Relaxed surfaces of MgZn3Te4 (I-42m)

Miller indices refer to the conventional cell with roughly a = 6.2 Å, c = 12.4 Å. A slab's termination, or an adsorbate's site, needn't be the most stable one. Unless it was free, the lattice is the bulk crystal's, which may come from another functional.

A (103) slab (6 Mg, 24 Te and 18 Zn atoms), relaxed in r2SCAN with the first 18 atoms held:
48
Lattice="11.6067 0 0 3.3227 11.9675 0 0 0 24.6297" pbc="T T F"
Zn 9.103 3.918 10.597
Zn 10.765 9.901 10.597
Te 11.535 4.912 11.019
Te 13.196 10.896 11.019
Mg 1.639 2.768 11.456
Mg 3.3 8.751 11.456
Te 4.21 3.723 11.892
Te 5.871 9.707 11.892
Zn 5.781 1.618 12.315
Zn 7.442 7.601 12.315
Te 8.273 2.478 12.675
Te 9.934 8.462 12.675
Zn 9.923 0.468 13.174
Zn 11.584 6.451 13.174
Te 0.766 1.34 13.673
Te 2.428 7.324 13.673
Zn 4.119 5.301 14.033
Zn 5.781 11.285 14.033
Te 6.621 9.63 7.314
Te 4.967 3.746 7.408
Zn 3.097 2.357 8.139
Te 9.263 2.648 8.234
Te 10.985 8.547 8.349
Mg 8.317 7.939 8.44
Mg 6.664 1.88 8.522
Te 3.354 7.238 9.131
Zn 10.498 0.76 9.328
Te 1.542 0.883 9.369
Zn 12.472 6.768 9.43
Zn 6.685 10.712 9.566
Zn 4.866 5.22 9.754
Te 7.411 5.956 10.204
Te 9.044 11.948 10.235
Te 4.95 0.264 14.434
Te 6.548 6.32 14.458
Mg 8.405 4.258 14.906
Mg 9.752 9.856 15.094
Zn 1.05 3.459 15.178
Te 12.454 10.857 15.192
Zn 2.999 9.224 15.291
Te 10.903 5.281 15.448
Zn 5.093 2.303 15.999
Zn 6.922 8.302 16.177
Te 3.307 4.102 16.255
Te 5.071 10.139 16.335
Zn 8.384 0.881 16.452
Te 7.319 2.936 17.234
Te 9.059 8.695 17.38
